Relaxed surfaces of C3Ti4Ge2 (R-3m)

Miller indices refer to the conventional cell with roughly a = 3.1 Å, c = 41.6 Å. A slab's termination, or an adsorbate's site, needn't be the most stable one. Unless it was free, the lattice is the bulk crystal's, which may come from another functional.

A (01-18) slab (15 C, 10 Ge and 20 Ti atoms), relaxed in r2SCAN:
45
Lattice="3.0885 0 0 0 15.4132 0 0 0 25.5849" pbc="T T F"
Ti 0 3.093 7.463
C 1.544 1.77 7.616
Ge 1.544 5.258 7.573
Ti 0 0.198 7.975
C 1.544 14.162 8.06
Ge 1.544 7.582 8.404
C 1.544 11.135 8.432
Ti 0 12.708 8.389
Ti 0 9.811 8.698
Ti 1.544 1.963 9.772
Ge 0 4.169 9.863
C 0 0.568 10.039
Ti 1.544 14.421 10.26
C 0 12.934 10.443
Ti 1.544 11.458 10.67
C 0 9.867 10.789
Ge 0 6.325 10.943
Ti 1.544 8.511 11.075
Ti 0 0.732 12.13
Ge 1.544 2.909 12.263
C 1.544 14.767 12.426
Ti 0 13.181 12.584
C 1.544 11.7 12.792
Ti 0 10.219 13.001
C 1.544 8.633 13.159
Ge 1.544 5.077 13.322
Ti 0 7.255 13.455
Ti 1.544 14.889 14.51
Ge 0 1.662 14.642
C 0 13.533 14.795
Ti 1.544 11.942 14.915
C 0 10.466 15.142
Ti 1.544 8.979 15.325
C 0 7.419 15.546
Ge 0 3.818 15.722
Ti 1.544 6.024 15.813
Ti 0 13.589 16.887
Ge 1.544 0.405 17.181
Ti 0 10.692 17.196
C 1.544 12.265 17.153
C 1.544 9.238 17.525
Ti 0 7.789 17.61
Ge 1.544 2.729 18.011
C 1.544 6.216 17.969
Ti 0 4.893 18.122

A (0001) slab (3 C, 2 Ge and 4 Ti atoms), relaxed in r2SCAN:
9
Lattice="3.0885 0 0 -1.5442 2.6747 0 0 0 25.9386" pbc="T T F"
Ge 0 0 7.099
Ti 1.544 0.892 9.361
C 0 1.783 10.431
Ti 0 0 11.766
C 1.544 0.892 12.969
Ti 0 1.783 14.173
C 0 0 15.508
Ti 1.544 0.892 16.578
Ge 0 1.783 18.84

A (0 1 -1 20) slab (21 C, 14 Ge and 28 Ti atoms), relaxed in r2SCAN:
63
Lattice="3.0885 0 0 0 22.4645 0 0 0 29.0436" pbc="T T F"
Ge 0 13.138 7.377
Ge 1.544 11.26 8.489
Ti 1.544 15.213 8.462
C 0 16.539 8.776
Ti 1.544 17.988 9.396
C 0 19.437 9.713
Ti 0 13.104 10.071
Ti 1.544 20.773 10.255
C 1.544 14.435 10.39
Ge 0 8.668 10.524
C 0 22.338 10.591
Ti 0 15.914 10.932
Ti 1.544 1.144 10.969
C 1.544 17.336 11.354
Ti 1.544 10.875 11.57
Ti 0 18.756 11.838
Ge 0 3.074 11.874
Ge 1.544 6.857 11.889
C 0 12.243 11.93
C 1.544 20.251 12.307
Ti 1.544 13.779 12.512
Ti 0 21.614 12.624
C 0 15.203 12.941
Ti 0 8.815 13.241
Ti 1.544 16.641 13.381
C 1.544 10.165 13.533
Ge 1.544 1.09 13.601
Ge 0 4.75 13.642
C 0 18.144 13.908
Ti 0 11.651 14.066
Ti 1.544 19.502 14.299
C 1.544 13.083 14.522
Ti 1.544 6.664 14.745
Ti 0 14.514 14.978
C 0 8.022 15.135
Ge 1.544 2.611 15.443
Ge 0 21.415 15.401
C 1.544 16 15.511
Ti 1.544 9.524 15.663
Ti 0 17.35 15.802
C 0 10.963 16.103
Ti 0 4.551 16.419
Ti 1.544 12.386 16.531
C 1.544 5.914 16.737
C 0 13.922 17.114
Ge 0 0.627 17.169
Ti 0 7.41 17.206
Ge 1.544 19.309 17.154
Ti 1.544 15.29 17.474
C 1.544 8.83 17.69
Ti 1.544 2.557 18.075
Ti 0 10.251 18.112
C 0 3.828 18.453
Ge 0 17.497 18.519
C 1.544 11.73 18.654
Ti 1.544 5.392 18.789
Ti 0 13.062 18.973
C 0 6.728 19.331
Ti 1.544 8.178 19.647
C 0 9.627 20.268
Ti 1.544 10.952 20.582
Ge 1.544 14.905 20.555
Ge 0 13.028 21.667

A (0 1 -1 11) slab (15 C, 10 Ge and 20 Ti atoms), relaxed in r2SCAN:
45
Lattice="3.0885 0 0 1.5442 16.8189 0 0 0 24.1506" pbc="T T F"
Ge 1.544 0.686 7.256
C 1.544 4.401 7.696
C 1.544 10.501 7.746
Ti 3.088 3.055 7.793
C 1.544 7.453 7.754
Ti 3.088 11.836 7.776
Ti 3.088 5.976 7.878
Ti 3.088 8.897 7.878
Ge 1.544 13.961 8.07
Ge 1.544 16.195 9.113
C 3.088 2.84 9.849
Ti 1.544 1.46 9.915
C 3.088 5.914 9.941
Ti 1.544 10.38 9.888
Ti 1.544 4.426 9.953
Ti 1.544 7.415 9.988
C 3.088 8.978 9.99
Ge 3.088 12.556 10.303
Ge 3.088 14.52 11.678
C 1.544 1.239 11.978
Ti 1.544 16.647 12.037
Ti 3.088 2.838 12.062
C 1.544 4.342 12.075
Ti 3.088 5.845 12.088
Ti 3.088 8.856 12.113
C 1.544 7.444 12.173
Ge 1.544 10.982 12.473
Ge 1.544 12.947 13.848
Ti 1.544 1.269 14.163
C 3.088 2.77 14.21
Ti 1.544 4.258 14.198
Ti 1.544 7.224 14.236
C 1.544 16.524 14.161
C 3.088 5.843 14.302
Ti 3.088 15.122 14.262
Ge 3.088 9.308 15.038
Ge 3.088 11.541 16.081
Ti 3.088 2.708 16.273
Ti 1.544 16.606 16.272
C 1.544 1.23 16.397
Ti 3.088 5.628 16.357
Ti 1.544 13.666 16.374
C 3.088 15.001 16.405
C 1.544 4.283 16.454
Ge 1.544 7.997 16.894

A (0 1 -1 38) slab (33 C, 22 Ge and 44 Ti atoms), relaxed in r2SCAN with the first 61 atoms held:
99
Lattice="3.0885 0 0 0 36.5313 0 0 0 30.4585" pbc="T T F"
Ti 0 2.256 11.881
C 1.544 18.61 11.909
Ti 1.544 14.805 12.009
C 1.544 11.048 12.228
Ti 1.544 7.291 12.447
Ge 1.544 32.248 12.352
C 1.544 3.486 12.547
Ti 0 19.84 12.575
C 0 16.13 12.91
Ti 1.544 36.306 12.881
Ti 0 12.324 13.009
Ge 0 23.899 13.104
C 0 8.567 13.228
Ti 0 4.81 13.448
Ge 0 29.767 13.352
C 0 1.005 13.547
Ti 1.544 17.36 13.576
C 1.544 13.649 13.91
Ti 0 33.826 13.882
Ti 1.544 9.844 14.01
Ge 1.544 21.418 14.105
C 1.544 6.087 14.229
Ti 1.544 2.33 14.448
Ge 1.544 27.286 14.353
C 1.544 35.056 14.547
Ti 0 14.879 14.576
C 0 11.168 14.911
Ti 1.544 31.345 14.882
Ti 0 7.363 15.01
Ge 0 18.938 15.105
C 0 3.606 15.229
Ge 0 24.806 15.353
Ti 0 36.38 15.448
C 0 32.575 15.548
Ti 1.544 12.398 15.577
C 1.544 8.688 15.911
Ti 0 28.865 15.882
Ti 1.544 4.883 16.01
Ge 1.544 16.457 16.106
C 1.544 1.126 16.23
Ge 1.544 22.325 16.354
Ti 1.544 33.9 16.449
C 1.544 30.095 16.548
Ti 0 9.918 16.577
C 0 6.207 16.911
Ti 1.544 26.384 16.883
Ti 0 2.402 17.011
Ge 0 13.977 17.106
C 0 35.176 17.23
Ge 0 19.845 17.354
Ti 0 31.419 17.449
C 0 27.614 17.549
Ti 1.544 7.437 17.577
C 1.544 3.727 17.912
Ti 0 23.903 17.883
Ti 1.544 36.453 18.011
Ge 1.544 11.496 18.106
C 1.544 32.696 18.23
Ti 1.544 28.939 18.45
C 1.544 25.133 18.549
Ti 0 4.957 18.578
Ge 0 8.043 7.279
Ge 1.544 5.937 7.877
Ti 0 12.269 7.958
C 1.544 13.428 8.515
Ti 1.544 9.656 8.882
Ge 0 2.843 9.258
C 0 10.938 9.498
Ti 0 14.728 9.52
Ti 0 7.237 9.919
Ge 1.544 0.736 10.074
C 1.544 16.029 10.195
Ti 1.544 12.241 10.461
C 1.544 8.469 10.554
Ti 1.544 4.7 10.838
Ti 0 17.211 11.105
Ge 0 34.106 11.074
C 0 13.535 11.207
C 0 5.94 11.51
Ti 0 9.781 11.45
C 0 1.272 18.948
Ti 0 33.963 19.008
C 0 30.208 19.251
Ge 0 9.637 19.385
Ti 0 26.533 19.353
Ti 1.544 2.512 19.62
C 1.544 35.274 19.904
Ti 1.544 31.503 19.998
C 1.544 27.714 20.263
Ge 1.544 6.476 20.384
Ti 0 36.506 20.539
Ti 0 29.016 20.938
C 0 32.806 20.96
Ge 0 4.369 21.2
Ti 1.544 34.087 21.576
C 1.544 30.316 21.944
Ti 0 31.475 22.501
Ge 1.544 1.276 22.582
Ge 0 35.7 23.18

A (01-15) slab (15 C, 10 Ge and 20 Ti atoms), relaxed in r2SCAN with the first 18 atoms held:
45
Lattice="3.0885 0 0 1.5442 14.3724 0 0 0 27.9416" pbc="T T F"
Ti 3.088 11.294 11.791
Ge 1.544 3.959 12.211
C 1.544 9.752 12.225
Ti 3.088 1.773 12.436
Ti 3.088 8.451 12.739
C 1.544 0.472 12.949
Ge 1.544 6.265 12.963
Ti 1.544 13.303 13.384
C 3.088 11.884 13.859
Ti 1.544 10.464 14.333
Ge 3.088 3.13 14.754
C 3.088 8.922 14.768
Ti 1.544 0.944 14.978
Ti 1.544 7.621 15.281
Ge 3.088 5.435 15.506
C 1.544 14.015 15.492
Ti 3.088 12.473 15.927
C 1.544 11.054 16.401
Ti 3.088 3.265 7.516
C 1.544 2.047 7.806
Ti 3.088 0.539 8.46
C 3.088 13.51 8.759
Ti 1.544 12.133 9.339
Ge 3.088 4.843 9.517
C 3.088 10.601 9.661
Ti 1.544 2.606 9.926
Ti 1.544 9.347 10.165
Ge 3.088 7.154 10.251
C 3.088 1.267 10.423
Ti 3.088 14.14 10.888
C 1.544 12.704 11.324
Ti 3.088 9.624 16.832
C 1.544 8.133 17.309
Ge 1.544 2.249 17.463
Ti 3.088 0.027 17.593
Ti 3.088 6.8 17.805
Ge 1.544 4.621 18.035
C 3.088 13.128 18.038
Ti 1.544 11.623 18.382
C 3.088 10.26 18.952
Ti 1.544 8.854 19.278
Ge 3.088 1.629 19.749
C 3.088 7.39 19.896
Ti 1.544 6.122 20.264
Ge 3.088 4.003 20.412

A (01-12) slab (12 C, 8 Ge and 16 Ti atoms), relaxed in r2SCAN:
36
Lattice="3.0885 0 0 0 13.7795 0 0 0 27.0267" pbc="T T F"
Ti 0 3.472 7.577
C 1.544 2.336 8.089
Ti 0 0.981 9.013
Ge 0 5.336 9.304
C 1.544 13.458 9.55
Ge 0 7.727 9.707
Ti 1.544 3.23 10.077
Ti 0 12.209 10.355
C 0 2.053 10.839
C 1.544 10.788 10.916
Ti 1.544 0.671 11.563
Ti 0 9.605 11.567
Ge 1.544 5.012 11.997
Ge 1.544 7.428 12.131
C 0 13.112 12.211
Ti 0 2.924 12.773
Ti 1.544 11.783 12.899
C 1.544 1.715 13.474
C 0 10.334 13.553
Ti 0 0.265 14.128
Ti 1.544 9.125 14.253
C 1.544 12.716 14.816
Ge 0 4.621 14.896
Ge 0 7.037 15.03
Ti 1.544 2.444 15.46
Ti 0 11.378 15.463
C 0 1.261 16.11
C 1.544 9.995 16.187
Ti 1.544 13.62 16.671
Ti 0 8.819 16.949
Ge 1.544 4.322 17.32
C 0 12.37 17.477
Ge 1.544 6.713 17.723
Ti 1.544 11.068 18.013
C 0 9.713 18.938
Ti 1.544 8.577 19.45
